Relaxed structures from a DFT study of Sb on Y's site in Y2O3 (Ia-3); on the Y site with 6 O at 2.25 to 2.33 Å

They can include metastable forms, forms that only their symmetry keeps from distorting, and reference structures, such as a clean host or a free molecule. Many lattices were held, and may come from another functional. Learned potentials proposed many of the starting structures, and made any amorphous part.

A supercell with the defect (96 O, 1 Sb and 63 Y atoms, charge -2), relaxed in r2SCAN:
160
Lattice="0 -10.6089 -10.6089 -10.6089 10.6089 0 10.6089 0 -10.6089" pbc="T T T"
O 6.794 -6.68 -20.174
O 9.505 -9.129 -19.813
O 1.369 -1.052 -19.682
Y 7.613 -5.302 -18.564
Y -2.308 -0.001 -18.564
Y 5.3 -2.637 -18.231
Y -0.001 2.646 -18.249
O 9.224 -6.357 -17.414
O 3.926 -4.258 -17.41
O 1.374 1.045 -17.398
O 6.34 -6.797 -17.297
O 1.036 -3.814 -17.281
O -1.03 -1.495 -17.278
O 6.795 -3.922 -16.96
O 3.807 -1.377 -16.95
O -1.492 1.375 -16.94
Y 7.949 -7.614 -15.906
Y 0.01 -5.325 -15.892
Y 5.308 -5.31 -15.907
Y 2.651 -2.998 -15.918
Y -2.637 -2.319 -15.915
Y 0.001 0.004 -15.916
Y 2.645 2.309 -15.915
O 3.807 -6.685 -14.87
O -1.483 -3.922 -14.868
O 9.113 -3.927 -14.886
O 1.498 -1.377 -14.869
O -3.795 1.368 -14.873
O 4.001 -9.583 -14.582
O 4.263 -3.806 -14.541
O -4.245 -1.501 -14.547
O 6.327 -1.494 -14.543
O 1.043 1.492 -14.531
O -1.045 3.804 -14.536
O 6.673 -6.352 -14.424
O 1.383 -4.251 -14.422
O -1.367 -1.047 -14.419
O 3.92 1.042 -14.414
Y 5.266 -7.981 -13.564
Y 0.005 -2.654 -13.605
Y -2.305 -5.307 -13.254
Y 3.01 -5.297 -13.257
Y -2.981 0.002 -13.262
Y 2.306 0.002 -13.261
Y 7.584 0.001 -13.264
Y -2.308 5.31 -13.27
Y -0.006 -7.981 -12.889
Y -5.284 -2.676 -12.931
Y 5.301 -2.649 -12.918
Sb -7.786 0.463 -12.92
Y 0.002 2.655 -12.917
O 1.395 -6.323 -12.117
O -3.925 -4.265 -12.091
O 6.674 -4.251 -12.112
O -6.625 -1.121 -12.078
O 3.922 -1.034 -12.105
O -1.353 1.035 -12.105
O 1.387 4.254 -12.103
O 4.33 -6.686 -12
O -1.044 -3.805 -11.987
O 1.042 -1.49 -11.99
O -4.184 1.514 -11.994
O 6.316 1.497 -11.979
O 4.263 3.809 -11.983
O -1.085 6.751 -12.01
O -3.804 -1.369 -11.662
O 1.498 1.378 -11.652
O -1.48 3.919 -11.656
O -1.506 -6.676 -11.638
O 3.812 -3.895 -11.648
O 6.787 -1.381 -11.65
O 1.189 -9.055 -11.315
Y 2.707 -7.645 -10.666
Y 0.015 -5.317 -10.607
Y 5.311 -5.282 -10.6
Y -2.652 -2.985 -10.608
Y -7.992 -2.332 -10.608
Y 2.646 -2.305 -10.608
Y 10.564 -0.064 -10.641
Y 0.003 -0.001 -10.604
Y 5.298 -0.003 -10.606
Y -5.34 0.074 -10.642
Y -2.634 2.317 -10.604
Y 7.955 2.3 -10.606
Y 2.647 2.997 -10.608
Y 0.005 5.324 -10.633
Y 5.302 5.306 -10.607
Y -2.64 7.605 -10.625
O 1.492 -3.918 -9.578
O -1.489 -1.374 -9.576
O 3.8 1.372 -9.577
O -3.795 3.937 -9.558
O -6.788 1.399 -9.491
O 1.501 6.662 -9.54
O -1.543 9.203 -9.516
O 1.041 -6.771 -9.219
O -4.265 -3.809 -9.231
O -6.348 -1.467 -9.229
O 4.261 -1.504 -9.236
O -1.03 1.49 -9.234
O 1.036 3.808 -9.24
O -4.235 6.806 -9.226
O -1.382 -4.255 -9.115
O 1.377 -1.047 -9.115
O 6.663 1.034 -9.111
O -3.924 1.062 -9.123
O -6.665 4.263 -9.123
O 3.923 4.26 -9.118
O -1.368 6.333 -9.124
Y -0.005 -2.648 -8.282
Y -5.298 2.66 -8.288
Y 5.301 2.65 -8.312
Y -0.002 7.953 -8.297
Y 2.303 -5.324 -7.976
Y -7.619 0.001 -7.96
Y -2.311 0.005 -7.952
Y -2.983 5.306 -7.955
Y 2.306 5.304 -7.957
Y 2.995 -0.01 -7.95
Y -0.004 2.65 -7.611
Y -5.3 7.94 -7.621
O -3.942 -1.032 -6.8
O 1.382 1.053 -6.829
O -1.371 4.273 -6.786
O -6.667 6.323 -6.824
O -3.904 9.531 -6.818
O 1.036 -3.865 -6.722
O -1.082 -1.477 -6.703
O -6.344 1.504 -6.661
O 4.28 1.476 -6.727
O -4.25 3.817 -6.676
O 3.84 -1.397 -6.368
O -1.521 1.4 -6.372
O 1.496 3.941 -6.373
O -9.117 3.912 -6.347
O -3.803 6.675 -6.341
Y 5.348 -0.017 -5.364
Y 0.001 -5.303 -5.307
Y -2.638 -2.296 -5.304
Y -5.311 0.002 -5.307
Y 2.64 2.321 -5.335
Y -2.648 3.002 -5.295
Y -5.308 5.302 -5.309
Y -7.976 7.599 -5.326
Y 0.027 0.035 -5.241
O 1.256 -1.577 -4.578
O -3.826 1.388 -4.263
O -6.798 3.92 -4.264
O 0.967 1.728 -4.044
O -1.089 3.847 -3.907
O -6.334 6.784 -3.929
O -1.417 -1.018 -3.797
O -3.942 4.271 -3.8
O -9.218 6.299 -3.812
Y 0.048 -2.599 -3.017
Y -5.312 2.655 -2.996
Y -7.608 5.306 -2.657
O -1.444 1.03 -1.5
O -9.728 8.872 -1.178
O -6.794 6.669 -1.041

A supercell with the defect (96 O, 1 Sb and 63 Y atoms, charge +2), relaxed in r2SCAN:
160
Lattice="0 -10.6089 -10.6089 -10.6089 10.6089 0 10.6089 0 -10.6089" pbc="T T T"
O 6.771 -6.687 -20.171
O 9.562 -9.142 -19.836
O 1.377 -1.119 -19.722
Y 7.612 -5.308 -18.561
Y -2.316 -0.003 -18.561
Y 5.312 -2.651 -18.222
Y -0.004 2.648 -18.221
O 9.227 -6.351 -17.38
O 3.911 -4.267 -17.423
O 1.05 -3.809 -17.352
O 1.376 1.036 -17.409
O 6.346 -6.802 -17.285
O -1.038 -1.51 -17.307
O 3.82 -1.382 -16.963
O -1.498 1.372 -16.955
O 6.8 -3.929 -16.95
Y 7.952 -7.621 -15.91
Y -0.006 -5.299 -15.909
Y 5.305 -5.304 -15.913
Y 2.657 -2.988 -15.917
Y -2.654 -2.309 -15.906
Y 0 0 -15.913
Y 2.654 2.309 -15.921
O 3.809 -6.68 -14.877
O -1.481 -3.924 -14.876
O 1.498 -1.371 -14.872
O -3.82 1.382 -14.864
O 9.112 -3.927 -14.794
O 4.263 -3.806 -14.542
O -4.255 -1.486 -14.529
O 6.354 -1.485 -14.531
O 1.038 1.51 -14.52
O -1.05 3.808 -14.474
O 3.92 -9.56 -14.428
O 6.698 -6.342 -14.404
O 1.382 -4.258 -14.446
O -1.376 -1.036 -14.418
O 3.922 1.049 -14.429
Y 5.297 -7.958 -13.604
Y 0.003 -2.648 -13.606
Y -2.304 -5.303 -13.258
Y 2.997 -5.301 -13.265
Y -2.995 0.012 -13.262
Y 2.316 0.004 -13.266
Y 7.613 0.007 -13.263
Y -2.292 5.287 -13.275
Y -0.001 -7.953 -12.913
Y -5.287 -2.643 -12.915
Y 5.308 -2.647 -12.925
Y 0.018 2.638 -12.901
O 1.382 -6.346 -12.103
O -3.929 -4.269 -12.093
O 6.743 -4.254 -12.105
O -6.693 -1.045 -12.1
O 3.933 -1.041 -12.107
O -1.377 1.12 -12.105
O 4.267 -6.785 -11.989
O -1.042 -3.81 -11.991
O 1.046 -1.467 -11.991
O -4.25 1.506 -11.977
O 6.341 1.496 -11.985
O 4.185 3.808 -11.986
O 1.28 4.474 -11.947
O -0.831 6.643 -11.889
O -1.494 -6.686 -11.651
O 3.837 -3.922 -11.655
O -3.808 -1.372 -11.653
O 1.496 1.439 -11.659
O 1.484 -9.234 -11.645
O 6.814 -1.393 -11.646
O -1.338 4.024 -11.44
Y -7.95 -2.297 -10.657
Y 2.649 -7.609 -10.61
Y -5.3 -5.298 -10.604
Y 0 -5.304 -10.609
Y 5.3 -5.311 -10.614
Y -2.648 -3 -10.608
Y 2.656 -2.307 -10.612
Y -5.305 0 -10.609
Y 0.005 -0.004 -10.603
Y 5.304 0 -10.609
Y -2.659 2.297 -10.561
Y 7.952 2.308 -10.606
Y 2.666 3.013 -10.591
Sb 0 5.305 -10.609
Y -2.666 7.597 -10.627
O 1.338 6.585 -9.778
O 1.494 -3.923 -9.567
O -1.484 -1.375 -9.573
O -6.801 1.372 -9.565
O 3.795 1.393 -9.571
O -3.824 3.916 -9.571
O -1.496 9.17 -9.559
O 0.831 3.967 -9.328
O -1.28 6.136 -9.27
O 1.042 -6.799 -9.227
O -4.267 -3.824 -9.229
O -6.359 -1.507 -9.241
O 4.268 -1.496 -9.233
O -1.038 1.481 -9.22
O -4.185 6.801 -9.232
O -1.382 -4.262 -9.115
O 1.38 -1.038 -9.128
O -3.916 1.044 -9.118
O 6.676 1.041 -9.111
O -6.68 4.269 -9.125
O 3.866 4.255 -9.113
Y 0.001 -2.656 -8.304
Y -5.322 2.643 -8.303
Y 5.301 2.647 -8.293
Y -0.018 7.971 -8.317
Y 2.304 -5.306 -7.96
Y -7.614 -0.012 -7.956
Y 2.996 -0.007 -7.955
Y -3.007 5.256 -7.95
Y -2.306 -0.018 -7.948
Y 2.292 5.322 -7.942
Y -0.048 2.645 -7.602
Y -5.292 7.957 -7.614
O -3.92 -1.049 -6.79
O 1.368 1.054 -6.811
O -1.389 4.266 -6.785
O -6.677 6.348 -6.801
O -3.922 9.559 -6.789
O 1.035 -3.82 -6.679
O -1.044 -1.496 -6.677
O -6.354 1.486 -6.689
O 4.255 1.485 -6.687
O -4.26 3.813 -6.693
O 3.819 -1.384 -6.354
O 1.496 3.927 -6.424
O -3.798 6.672 -6.359
O -1.491 1.389 -6.349
O -9.128 3.924 -6.342
Y -2.653 -2.31 -5.292
Y -5.304 0.001 -5.305
Y 0 0 -5.304
Y 5.304 -0.001 -5.304
Y 2.653 2.309 -5.317
Y -2.661 2.999 -5.287
Y -10.603 5.299 -5.309
Y -5.305 5.304 -5.304
Y -7.948 7.61 -5.322
O 1.491 -1.389 -4.26
O -3.819 1.384 -4.255
O -6.811 3.937 -4.25
O 1.044 1.496 -3.932
O -1.036 3.82 -3.929
O -6.349 6.796 -3.916
O -1.368 -1.055 -3.798
O -3.932 4.261 -3.808
O -9.22 6.342 -3.824
Y 0.048 -2.645 -3.007
Y -5.317 2.652 -2.995
Y 2.306 0.018 -2.661
Y -7.602 5.353 -2.659
O -1.38 1.038 -1.481
O -9.571 9.129 -1.389
O -6.785 6.693 -1.038
Y -0.005 0.005 -0.006
